Relaxed structures from a DFT study of Te on N's site at the I1 stacking fault on (0001) in InN (P63mc)

They can include metastable forms and reference structures, such as a clean host or a free molecule. Learned potentials proposed many of the starting structures, and made any amorphous part.

A guest at one site (In108N107Te, charge +1), relaxed in r2SCAN:
216
Lattice="10.6427 -6.1446 0 0 12.2892 0 -1.7738 1.0241 25.7689" pbc="T T T"
N 5.321 -3.072 2.148
N 7.093 0 2.143
N 8.868 3.071 2.148
N 7.095 6.144 2.146
N 1.773 9.216 2.146
N 8.872 -3.077 2.163
N -0.002 0.004 2.16
N 3.549 0.004 2.16
N 1.774 3.071 2.166
N 5.318 3.068 2.16
N 0.005 6.143 2.163
N 3.543 6.143 2.16
In 5.326 -1.026 2.832
In 8.864 -1.022 2.824
In 7.099 2.044 2.832
In 5.324 5.122 2.826
In 8.864 5.118 2.83
In 0 8.198 2.831
In 3.547 8.197 2.83
In 7.091 8.189 2.831
In 1.774 11.261 2.826
In 0.003 2.049 2.855
In 3.545 2.049 2.854
In 1.774 5.116 2.855
N 5.33 -1.03 4.997
N 8.858 -1.019 4.989
N 0.003 2.049 5.035
N 3.545 2.049 5.034
N 7.104 2.042 4.997
N 1.774 5.117 5.035
N 5.331 5.126 4.99
N 8.86 5.115 4.996
N 0 8.203 4.997
N 3.548 8.203 4.996
N 7.086 8.187 4.997
N 1.774 11.253 4.99
In 5.321 -3.073 5.691
In 8.849 -3.062 5.661
In 3.548 -0.023 5.662
In 7.092 0.001 5.693
In 1.774 3.072 5.726
In 5.341 3.082 5.662
In 8.869 3.072 5.691
In 7.098 6.146 5.692
In -0.019 6.156 5.661
In 3.567 6.156 5.662
In 1.774 9.213 5.692
In -0.001 12.266 5.662
N 8.828 -3.053 7.826
N 3.551 -0.045 7.827
N 5.362 3.091 7.827
N -0.038 6.169 7.826
N 3.585 6.169 7.826
N -0.004 12.244 7.827
N 5.321 -3.073 7.862
N 7.092 0.001 7.864
N 8.869 3.072 7.862
N 7.098 6.146 7.863
N 1.774 9.213 7.863
N 1.774 3.072 7.956
In -0.084 1.999 8.434
In 3.631 1.999 8.435
In 1.774 5.217 8.434
In 5.329 -1.033 8.552
In 8.864 -1.022 8.551
In 7.106 2.045 8.552
In 5.326 5.123 8.551
In 8.861 5.112 8.552
In -0.003 8.203 8.552
In 3.55 8.203 8.552
In 7.084 8.189 8.552
In 1.774 11.259 8.551
N -0.074 2.005 10.607
N 3.621 2.005 10.608
N 1.774 5.206 10.607
N 1.774 -1.022 10.728
N 5.324 -1.024 10.723
N 8.871 -1.026 10.728
N 7.096 2.045 10.723
In 1.773 3.072 10.747
N 5.319 5.119 10.728
N 8.866 5.121 10.723
N 0.002 8.194 10.723
N 3.545 8.194 10.723
N 7.094 8.189 10.723
In 5.321 -3.073 11.399
In 8.866 -3.073 11.414
In 3.548 -0.003 11.415
In 7.093 0.001 11.423
In 5.324 3.072 11.415
In 8.869 3.072 11.399
In -0.002 6.146 11.414
In 3.549 6.146 11.415
In 7.097 6.145 11.423
In 1.774 9.214 11.423
In -0.001 12.286 11.414
Te 1.773 3.072 13.473
N 5.321 -3.073 13.569
N 8.76 -3.072 13.6
N 3.6 -0.094 13.601
N 7.073 0.012 13.606
N 5.429 3.073 13.601
N 8.869 3.072 13.569
N -0.055 6.237 13.6
N 3.602 6.237 13.6
N 7.117 6.157 13.606
N 1.774 9.191 13.606
N -0.054 12.194 13.601
In 8.885 -5.112 14.327
In 7.012 -2.023 14.315
In 5.304 1.033 14.327
In 8.805 1.082 14.315
In 7.177 4.122 14.315
In 1.773 7.149 14.327
In 5.385 7.226 14.315
In -0.019 10.156 14.315
In 3.566 10.156 14.315
In 1.773 0.577 14.467
In -0.388 4.319 14.467
In 3.934 4.319 14.468
N 8.871 -5.12 16.494
N 7.086 -2.047 16.485
N 5.318 1.025 16.494
N 8.862 1.029 16.485
N 7.103 4.098 16.486
N 1.773 7.165 16.494
N 5.327 7.174 16.485
N -0.003 10.232 16.485
N 3.549 10.232 16.486
N 1.773 0.965 16.568
N -0.051 4.125 16.568
N 3.597 4.124 16.568
In 1.773 3.071 17.128
In 5.321 -3.073 17.205
In 8.831 -3.09 17.236
In 3.58 -0.025 17.236
In 7.096 -0.002 17.192
In 5.358 3.055 17.236
In 8.868 3.071 17.205
In 7.093 6.143 17.193
In -0.005 6.184 17.236
In 3.551 6.184 17.236
In 1.773 9.218 17.193
In -0.034 12.264 17.236
N 1.773 3.072 19.305
N 5.321 -3.073 19.364
N 8.859 -3.078 19.385
N 3.557 -0.007 19.386
N 7.096 -0.002 19.355
N 5.331 3.066 19.386
N 8.869 3.071 19.364
N 7.093 6.143 19.356
N -0.001 6.155 19.385
N 3.547 6.156 19.385
N 1.773 9.218 19.356
N -0.01 12.282 19.385
In 1.773 1.032 20.037
In 0.006 4.092 20.038
In 3.54 4.092 20.037
In 7.089 -2.044 20.067
In 5.33 1.018 20.074
In 8.861 1.025 20.067
In 7.101 4.101 20.067
In 1.773 7.177 20.073
In 5.328 7.17 20.068
In 8.86 7.163 20.073
In 0.001 10.233 20.068
In 3.545 10.232 20.067
N 7.094 -2.047 22.226
N 1.772 1.028 22.203
N 5.324 1.022 22.231
N 8.866 1.023 22.226
N 0.002 4.094 22.204
N 3.543 4.094 22.203
N 7.097 4.098 22.225
N 1.773 7.169 22.23
N 5.323 7.168 22.227
N 8.867 7.168 22.23
N 0 10.238 22.227
N 3.546 10.237 22.225
In 5.322 -3.072 22.915
In 8.873 -3.07 22.907
In 0.004 0.002 22.906
In 3.542 0.001 22.903
In 7.096 -0.002 22.922
In 1.772 3.072 22.906
In 5.316 3.075 22.903
In 8.868 3.07 22.915
In -0.001 6.138 22.907
In 3.547 6.139 22.907
In 7.096 6.144 22.918
In 1.774 9.215 22.918
N 5.323 -3.071 25.076
N 8.872 -3.071 25.072
N 0.001 0.003 25.072
N 3.543 0.001 25.067
N 7.097 -0.002 25.083
N 1.771 3.073 25.07
N 5.318 3.075 25.067
N 8.868 3.069 25.076
N -0.001 6.14 25.072
N 3.545 6.141 25.072
N 7.097 6.145 25.078
N 1.774 9.214 25.078
In 5.318 1.025 25.748
In 7.098 -2.052 25.764
In 3.548 -2.047 25.754
In -1.772 1.027 25.76
In 1.774 1.027 25.761
In 0 4.095 25.766
In 3.545 4.093 25.761
In 7.093 4.094 25.754
In -1.77 7.166 25.764
In 1.771 7.165 25.76
In 5.32 7.168 25.752
In -0.001 10.242 25.752

A guest at one site (In108N107Te, charge +1), relaxed in r2SCAN:
216
Lattice="10.6427 -6.1446 0 0 12.2892 0 -1.7738 1.0241 25.7689" pbc="T T T"
N 8.86 -3.068 2.142
N 7.104 -0.007 2.133
N 8.878 3.077 2.142
N -0.01 6.148 2.142
N 7.106 6.148 2.142
N 3.548 6.154 2.133
N 1.775 9.204 2.142
N 5.321 9.204 2.142
N -0.009 12.282 2.133
N 3.548 -0.001 2.174
N 1.775 3.07 2.174
N 5.321 3.07 2.174
In 5.34 -1.037 2.806
In 8.87 -1.026 2.838
In -0.019 2.037 2.806
In 7.115 2.037 2.806
In 1.773 5.141 2.806
In 5.323 5.141 2.805
In 8.868 5.118 2.839
In 0 8.191 2.835
In 3.548 8.193 2.839
In 7.095 8.191 2.835
In 1.756 11.252 2.805
In 3.548 2.047 2.86
N 7.096 -4.098 5.006
N 5.357 -1.051 4.971
N 8.867 -1.024 5.011
N -0.039 2.029 4.971
N 7.135 2.029 4.971
N 8.871 5.12 5.011
N 1.77 5.162 4.971
N 5.326 5.162 4.97
N 0 8.191 5.006
N 3.548 8.189 5.011
N 1.739 11.238 4.97
N 3.548 2.047 5.08
In 3.548 -0.089 5.575
In 1.698 3.115 5.575
In 5.398 3.115 5.575
In 8.858 -3.07 5.694
In 0.002 -0.001 5.699
In 7.094 -0.001 5.699
In 8.88 3.075 5.695
In 3.548 6.142 5.699
In -0.009 6.151 5.694
In 7.104 6.151 5.695
In 1.772 9.204 5.695
In 5.324 9.204 5.695
N 3.548 -0.08 7.745
N 1.706 3.11 7.744
N 5.39 3.11 7.744
N 8.865 -3.066 7.866
N 0.02 0.01 7.88
N 7.076 0.01 7.881
In 3.548 2.047 7.928
N 8.874 3.079 7.867
N -0.009 6.143 7.866
N 3.548 6.12 7.88
N 7.105 6.143 7.866
N 1.779 9.208 7.866
N 5.317 9.208 7.867
In 7.096 -4.098 8.542
In 0 8.191 8.542
In 5.308 -1.034 8.557
In 8.857 -1.018 8.556
In 0 2.063 8.557
In 7.096 2.063 8.557
In 1.76 5.111 8.557
In 5.336 5.111 8.557
In 8.882 5.126 8.556
In 3.548 8.177 8.556
In 1.788 11.255 8.557
N 7.095 -4.098 10.709
N 5.361 -1.125 10.738
N 8.838 -1.007 10.73
Te 3.548 2.047 10.656
N -0.106 2.062 10.738
N 7.202 2.062 10.738
N 8.901 5.137 10.73
N 1.708 5.203 10.738
N 5.389 5.204 10.738
N 0.001 8.191 10.709
N 3.548 8.155 10.73
N 1.735 11.164 10.738
In 8.785 -3.036 11.445
In 0.026 0.013 11.437
In 7.07 0.013 11.437
In 8.954 3.108 11.445
In 3.548 6.114 11.437
In -0.074 6.198 11.445
In 7.17 6.198 11.445
In 1.764 9.123 11.445
In 5.331 9.124 11.445
In 3.548 -0.451 11.629
In 1.385 3.295 11.628
In 5.711 3.296 11.629
N 8.852 -3.057 13.622
N 0.011 0.005 13.611
N 7.085 0.005 13.611
N 8.886 3.088 13.623
N -0.023 6.15 13.622
N 3.548 6.131 13.611
N 7.118 6.15 13.622
N 1.78 9.193 13.622
N 5.316 9.193 13.623
N 3.548 -0.068 13.731
N 1.716 3.105 13.731
N 5.38 3.105 13.731
In 8.885 -5.104 14.33
In 7.072 -2.045 14.33
In 1.769 1.02 14.342
In 5.326 1.02 14.342
In 8.853 1.041 14.33
In 3.547 4.1 14.342
In 1.766 7.144 14.33
In 5.329 7.144 14.33
In 0.024 10.245 14.33
In -0.069 4.135 14.414
In 7.165 4.135 14.414
In 3.548 10.16 14.414
N 8.875 -5.116 16.494
N 7.088 -2.047 16.494
N 1.775 1.024 16.501
N 5.32 1.023 16.501
N 8.863 1.028 16.494
N 3.547 4.094 16.501
N 1.772 7.159 16.494
N 5.324 7.159 16.494
N 0.008 10.242 16.494
N -0.018 4.106 16.552
N 7.113 4.106 16.553
N 3.547 10.218 16.553
In 8.852 -3.075 17.213
In 0.002 0 17.198
In 3.547 -0.003 17.194
In 7.093 0 17.198
In 1.772 3.072 17.195
In 5.323 3.072 17.194
In 8.886 3.069 17.213
In 3.547 6.141 17.198
In -0.007 6.158 17.213
In 7.103 6.159 17.214
In 1.764 9.201 17.214
In 5.332 9.201 17.213
N 8.865 -3.075 19.37
N 0 0 19.359
N 3.547 -0.001 19.357
N 7.095 -0.001 19.36
N 1.774 3.071 19.358
N 5.321 3.071 19.357
N 8.874 3.07 19.37
N -0.001 6.147 19.37
N 3.547 6.143 19.359
N 7.098 6.149 19.371
N 1.77 9.21 19.371
N 5.325 9.211 19.37
In 3.548 -2.049 20.045
In 5.319 1.024 20.049
In 0.001 4.095 20.049
In 7.095 4.094 20.045
In 8.873 -5.121 20.062
In 7.095 -2.048 20.058
In 1.775 1.024 20.05
In 8.867 1.022 20.058
In 3.547 4.093 20.05
In 1.775 7.163 20.062
In 5.319 7.164 20.058
In 0.001 10.243 20.058
N 8.873 -5.121 22.224
N 7.096 -2.05 22.219
N 3.548 -2.047 22.209
N 1.774 1.025 22.215
N 5.319 1.024 22.214
N 8.87 1.022 22.219
N 0.002 4.094 22.215
N 3.546 4.094 22.215
N 7.093 4.093 22.209
N 1.775 7.163 22.224
N 5.318 7.165 22.219
N 0 10.243 22.219
In 8.872 -3.071 22.906
In 0.005 0 22.908
In 3.546 -0.001 22.902
In 7.094 -0.001 22.897
In 1.774 3.071 22.907
In 5.32 3.073 22.902
In 8.868 3.072 22.897
In -0.001 6.14 22.906
In 3.549 6.138 22.908
In 7.095 6.141 22.895
In 1.776 9.216 22.895
In 5.32 9.216 22.897
N 8.871 -3.07 25.074
N 0.005 -0.001 25.075
N 3.544 -0.002 25.07
N 7.096 -0.002 25.059
N 1.774 3.071 25.076
N 5.32 3.074 25.07
N 8.869 3.071 25.061
N -0.002 6.139 25.074
N 3.55 6.139 25.075
N 7.095 6.142 25.057
N 1.775 9.217 25.057
N 5.321 9.216 25.061
In 7.091 -2.046 25.745
In 5.324 1.021 25.738
In 8.864 1.025 25.745
In 7.099 4.098 25.745
In 1.774 7.171 25.738
In 5.327 7.169 25.745
In 8.865 7.165 25.738
In 0.001 10.234 25.745
In 3.547 10.235 25.745
In 1.775 1.025 25.764
In 0.002 4.094 25.764
In 3.546 4.093 25.764

A guest at one site (In108N107Te, charge +1), relaxed in r2SCAN:
216
Lattice="10.6427 -6.1446 0 0 12.2892 0 -1.7738 1.0241 25.7689" pbc="T T T"
In 5.323 -3.07 0.002
In 8.87 -3.075 0.019
In 3.548 -0.002 0.004
In 7.093 -0.006 0.002
In 1.779 3.069 0.006
In 5.317 3.069 0.002
In 8.87 3.071 0.019
In 0.001 6.142 0.014
In 3.548 6.142 0.019
In 7.096 6.142 0.014
In 1.773 9.219 0.002
In 0.003 12.284 0.006
N 5.323 -3.072 2.165
N 8.87 -3.075 2.177
N 3.548 -0.003 2.168
N 7.094 -0.004 2.165
N 1.776 3.07 2.17
N 5.319 3.069 2.165
N 8.869 3.071 2.177
N 0.002 6.142 2.174
N 3.547 6.142 2.177
N 7.096 6.141 2.174
N 1.774 9.218 2.165
N 0.001 12.285 2.17
In 7.093 2.044 2.85
In 3.548 8.194 2.85
In 5.322 -1.027 2.857
In 8.868 -1.025 2.854
In 0.003 2.045 2.857
In 3.549 2.045 2.858
In 1.774 5.117 2.861
In 5.322 5.116 2.854
In 8.87 5.119 2.861
In 0.003 8.192 2.854
In 7.094 8.191 2.854
In 1.775 11.263 2.858
N 5.325 -1.028 5.023
N 8.87 -1.026 5.017
N 0 2.046 5.024
N 3.55 2.046 5.024
N 7.094 2.045 5.013
N 1.774 5.121 5.027
N 5.321 5.117 5.017
N 8.867 5.117 5.027
N 0.002 8.192 5.017
N 3.548 8.193 5.013
N 7.096 8.19 5.017
N 1.775 11.262 5.024
In 8.866 -3.072 5.7
In 3.551 -0.004 5.702
In 7.101 0 5.7
In 1.775 3.072 5.702
In 5.326 3.072 5.702
In 8.868 3.064 5.699
In -0.004 6.146 5.701
In 3.553 6.147 5.699
In 7.09 6.145 5.7
In 1.775 9.21 5.702
In 5.322 9.209 5.7
In -0.001 12.286 5.702
N 8.862 -3.07 7.868
N 3.556 -0.007 7.873
N 7.109 0.001 7.866
N 1.775 3.079 7.873
N 5.33 3.074 7.869
N 8.866 3.056 7.864
N 7.082 6.146 7.866
N -0.009 6.152 7.866
N 3.558 6.153 7.864
N 1.775 9.206 7.869
N 5.326 9.201 7.866
N -0.007 12.282 7.873
In 5.344 -1.039 8.52
In 3.556 2.05 8.531
In -0.007 2.05 8.531
In 1.775 5.144 8.519
In 8.848 5.105 8.519
In 1.775 11.254 8.531
In 8.874 -1.027 8.563
In 7.094 2.042 8.563
In 5.317 5.118 8.563
In -0.001 8.195 8.563
In 3.551 8.195 8.563
In 7.099 8.187 8.563
N 5.372 -1.055 10.682
N 8.884 -1.032 10.736
N 0 2.046 10.703
N 3.549 2.046 10.703
N 7.084 2.036 10.736
N 5.308 5.113 10.736
N 8.821 5.09 10.681
N 1.775 5.175 10.681
N -0.001 8.206 10.736
N 3.551 8.206 10.736
N 7.108 8.181 10.736
N 1.775 11.262 10.703
In 3.602 -0.033 11.295
In 1.775 3.132 11.294
In -0.053 12.256 11.294
In 5.337 -3.08 11.419
In 8.879 -3.08 11.427
In 7.108 -0.012 11.418
In 5.313 3.065 11.427
In 8.855 3.065 11.418
In 7.084 6.132 11.418
In 0.004 6.158 11.418
In 3.545 6.157 11.418
In 1.775 9.226 11.427
N 3.608 -0.037 13.473
N 1.775 3.139 13.472
N -0.059 12.252 13.472
N 5.335 -3.071 13.598
N 8.889 -3.085 13.615
N 7.099 -0.016 13.598
N 5.303 3.059 13.615
N 8.857 3.074 13.598
N 7.092 6.129 13.597
N 0.011 6.152 13.597
N 3.538 6.152 13.598
N 1.775 9.236 13.615
In 1.774 1.022 13.733
In 7.111 -2.059 14.303
In 3.562 -2.044 14.289
In 5.323 1.006 14.289
In 8.87 1.022 14.271
In 0.013 4.103 14.288
In 3.535 4.103 14.289
In 7.08 4.085 14.303
In 1.774 7.184 14.303
In 5.322 7.166 14.271
In 8.868 7.151 14.289
In -0.013 10.245 14.289
Te 1.774 1.021 16.427
N 8.87 1.021 16.437
N 5.322 7.166 16.437
N 7.126 -2.068 16.48
N 5.43 1.01 16.47
N 7.065 4.076 16.48
N -0.043 4.193 16.47
N 3.592 4.193 16.47
N 1.774 7.202 16.48
N 8.762 7.154 16.47
N -0.064 10.151 16.47
N 3.612 10.152 16.47
In 8.897 -3.091 17.184
In 7.183 -0.033 17.179
In 8.8 3.009 17.179
In 5.294 3.054 17.184
In 7.009 6.112 17.179
In -0.016 6.232 17.179
In 3.565 6.232 17.179
In 1.774 9.247 17.184
In 5.392 9.154 17.179
In 3.954 -0.236 17.36
In 1.775 3.538 17.359
In -0.406 12.053 17.36
N 8.875 -3.078 19.354
N 7.104 -0.005 19.35
N 5.317 3.067 19.354
N 8.863 3.064 19.35
N 7.088 6.14 19.35
N -0.001 6.15 19.35
N 3.55 6.151 19.35
N 1.774 9.22 19.354
N 5.328 9.209 19.35
N 3.601 -0.033 19.453
N 1.774 3.131 19.453
N -0.052 12.256 19.453
In 1.774 1.022 20.007
In 7.096 -2.051 20.056
In 5.364 1.041 20.109
In 8.87 1.022 20.07
In -0.037 4.12 20.108
In 3.585 4.12 20.109
In 7.096 4.094 20.055
In 1.774 7.166 20.055
In 5.322 7.166 20.07
In 8.828 7.186 20.109
In -0.003 10.193 20.109
In 3.552 10.193 20.109
N 7.095 -2.05 22.219
N 1.774 1.022 22.18
N 8.87 1.022 22.229
N 7.097 4.095 22.219
N 1.774 7.165 22.219
N 5.322 7.166 22.229
N 5.334 1.028 22.256
N -0.011 4.101 22.256
N 3.559 4.101 22.256
N 8.858 7.173 22.256
N 0 10.225 22.256
N 3.549 10.225 22.256
In 5.331 -3.078 22.935
In 8.86 -3.069 22.945
In 0.006 0.001 22.907
In 3.543 0.001 22.906
In 7.103 -0.009 22.935
In 1.774 3.064 22.907
In 5.332 3.076 22.944
In 8.86 3.067 22.935
In 7.089 6.136 22.935
In 0.003 6.151 22.935
In 3.546 6.152 22.934
In 1.774 9.203 22.944
N 5.326 -3.075 25.092
N 8.868 -3.074 25.1
N 0.003 0 25.072
N 3.545 0 25.07
N 7.099 -0.005 25.092
N 1.773 3.067 25.072
N 5.324 3.071 25.098
N 8.866 3.069 25.092
N 0.002 6.145 25.092
N 3.547 6.146 25.092
N 7.094 6.14 25.092
N 1.774 9.212 25.098

A guest at one site (In108N107Te, charge +1), relaxed in r2SCAN:
216
Lattice="10.6427 -6.1446 0 0 12.2892 0 -1.7738 1.0241 25.7689" pbc="T T T"
N 5.321 -3.072 2.139
N 8.827 -3.053 2.101
N 3.552 -0.046 2.101
N 7.096 -0.001 2.142
N 5.364 3.091 2.101
N 8.869 3.072 2.139
N 7.095 6.144 2.141
N -0.037 6.172 2.101
N 3.585 6.172 2.101
N 1.774 9.218 2.141
N -0.005 12.243 2.101
N 1.774 3.072 2.217
In -0.081 2.002 2.701
In 3.629 2.002 2.702
In 1.774 5.214 2.701
In 1.774 -1.024 2.83
In 5.331 -1.032 2.828
In 8.869 -1.024 2.83
In 7.107 2.044 2.828
In 5.322 5.121 2.83
In 8.859 5.113 2.828
In -0.001 8.205 2.828
In 3.55 8.205 2.828
In 7.084 8.188 2.828
N -0.07 2.007 4.87
N 3.618 2.008 4.87
N 1.774 5.202 4.87
N 1.774 -1.004 5.011
N 5.332 -1.023 5
N 8.886 -1.034 5.011
N 7.099 2.039 5
In 1.774 3.072 5.029
N 5.305 5.111 5.011
N 8.859 5.122 5
N 0.007 8.201 5
N 3.542 8.201 5
N 7.092 8.183 5
In 5.322 -3.072 5.671
In 8.87 -3.087 5.686
In -0.012 0.008 5.686
In 3.56 0.008 5.686
In 7.108 -0.007 5.695
In 5.321 3.058 5.686
In 8.869 3.072 5.671
In 7.083 6.137 5.695
In 0.013 6.151 5.686
In 3.535 6.151 5.686
In 1.774 9.231 5.695
N 5.321 -3.072 7.836
Te 1.774 3.072 7.754
N 8.869 3.072 7.836
N 8.763 -3.083 7.867
N 3.61 -0.086 7.867
N 7.125 -0.017 7.873
N 5.427 3.061 7.867
N 7.066 6.127 7.873
N -0.043 6.241 7.867
N 3.591 6.241 7.867
N 1.774 9.251 7.873
N -0.062 12.202 7.867
In 5.389 -1.082 8.575
In 1.774 -0.994 8.58
In 8.895 -1.039 8.579
In 7.179 2.018 8.575
In 5.296 5.105 8.58
In 8.802 5.062 8.575
In 7.011 8.163 8.575
In -0.016 8.28 8.575
In 3.564 8.28 8.575
In -0.387 1.824 8.746
In 3.934 1.825 8.746
In 1.774 5.566 8.746
N 5.328 -1.03 10.746
N 7.104 2.045 10.746
N 8.862 5.114 10.746
N -0.001 8.201 10.746
N 3.55 8.201 10.746
N 7.087 8.189 10.746
N 1.774 -1.017 10.751
N 8.875 -1.028 10.75
N -0.05 2.019 10.841
N 3.598 2.019 10.841
N 5.316 5.117 10.751
N 1.774 5.178 10.841
In 1.774 3.072 11.406
In 5.322 -3.073 11.468
In 8.83 -3.056 11.503
In 3.553 -0.042 11.503
In 7.096 -0.001 11.452
In 5.361 3.088 11.503
In 8.869 3.072 11.468
In 7.094 6.144 11.452
In -0.033 6.17 11.503
In 3.581 6.17 11.503
In 1.774 9.217 11.452
In -0.005 12.247 11.503
N 5.322 -3.073 13.633
N 7.092 0.002 13.621
N 1.774 3.072 13.587
N 8.869 3.072 13.633
N 7.099 6.147 13.622
N 1.774 9.212 13.622
N 8.858 -3.066 13.657
N 3.548 -0.013 13.657
N 5.333 3.078 13.657
N -0.011 6.151 13.656
N 3.559 6.151 13.657
N 0 12.276 13.657
In 8.868 -5.121 14.336
In 7.086 -2.038 14.345
In 1.773 1.032 14.326
In 5.323 1.023 14.337
In 8.855 1.027 14.345
In 0.007 4.092 14.326
In 3.54 4.092 14.325
In 7.105 4.106 14.344
In 1.773 7.169 14.336
In 5.335 7.172 14.346
In 0.004 10.227 14.346
In 3.544 10.227 14.344
N 8.87 -5.12 16.496
N 7.093 -2.045 16.502
N 1.773 1.029 16.487
N 5.322 1.023 16.497
N 8.865 1.023 16.502
N 0.003 4.094 16.488
N 3.543 4.094 16.487
N 7.098 4.099 16.502
N 1.773 7.167 16.496
N 5.325 7.169 16.504
N 0.001 10.237 16.504
N 3.546 10.236 16.502
In 5.322 -3.072 17.192
In 8.871 -3.07 17.183
In 0.002 0.001 17.182
In 3.544 0 17.178
In 7.093 0.001 17.196
In 1.773 3.073 17.189
In 5.319 3.075 17.178
In 8.869 3.071 17.192
In -0.001 6.141 17.183
In 3.547 6.141 17.182
In 7.1 6.147 17.192
In 1.774 9.211 17.192
N 8.872 -3.071 19.347
N 0.001 0.003 19.347
N 3.544 0.001 19.342
N 5.319 3.075 19.342
N 0 6.141 19.347
N 3.546 6.142 19.347
N 5.323 -3.071 19.352
N 7.097 -0.001 19.357
N 1.772 3.073 19.351
N 8.868 3.069 19.352
N 7.099 6.146 19.352
N 1.774 9.213 19.352
In 8.871 -5.117 20.037
In 7.098 -2.051 20.039
In 3.548 -2.047 20.029
In 1.775 1.026 20.037
In 5.318 1.026 20.025
In 8.873 1.023 20.039
In 0 4.096 20.042
In 3.546 4.095 20.037
In 7.094 4.095 20.029
In 1.771 7.165 20.037
In 5.321 7.168 20.027
In 0 10.242 20.027
N 8.867 -5.117 22.205
N 7.098 -2.053 22.206
N 3.548 -2.048 22.192
N 1.776 1.027 22.204
N 5.319 1.025 22.188
N 8.874 1.024 22.206
N 0 4.096 22.21
N 3.546 4.092 22.204
N 7.095 4.096 22.192
N 1.77 7.168 22.205
N 5.322 7.169 22.189
N 0 10.24 22.189
In 8.871 -3.071 22.898
In 3.553 -0.002 22.877
In 7.091 0.002 22.869
In 1.772 3.073 22.896
In 5.326 3.069 22.877
In 8.87 3.078 22.876
In 0 6.142 22.898
In 3.551 6.146 22.87
In 7.09 6.142 22.875
In 1.773 9.222 22.875
In 5.317 9.213 22.876
In 0 12.285 22.87
N 3.558 -0.005 25.043
N 7.085 0.006 25.032
N 5.331 3.066 25.042
N 8.87 3.084 25.042
N 7.085 6.139 25.041
N 3.558 6.15 25.033
N 1.774 9.229 25.041
N 5.311 9.211 25.042
N 0 12.278 25.033
N 8.87 -3.072 25.077
N 1.773 3.073 25.076
N 0 6.144 25.077
In 3.548 -2.048 25.737
In 7.074 -2.038 25.705
In 1.775 1.001 25.706
In 5.32 1.025 25.739
In 8.849 1.037 25.705
In 3.568 4.107 25.706
In 7.095 4.097 25.737
In 8.868 7.145 25.706
In 1.794 7.182 25.706
In 5.323 7.17 25.738
In 0 10.239 25.738
In 0 4.096 25.762
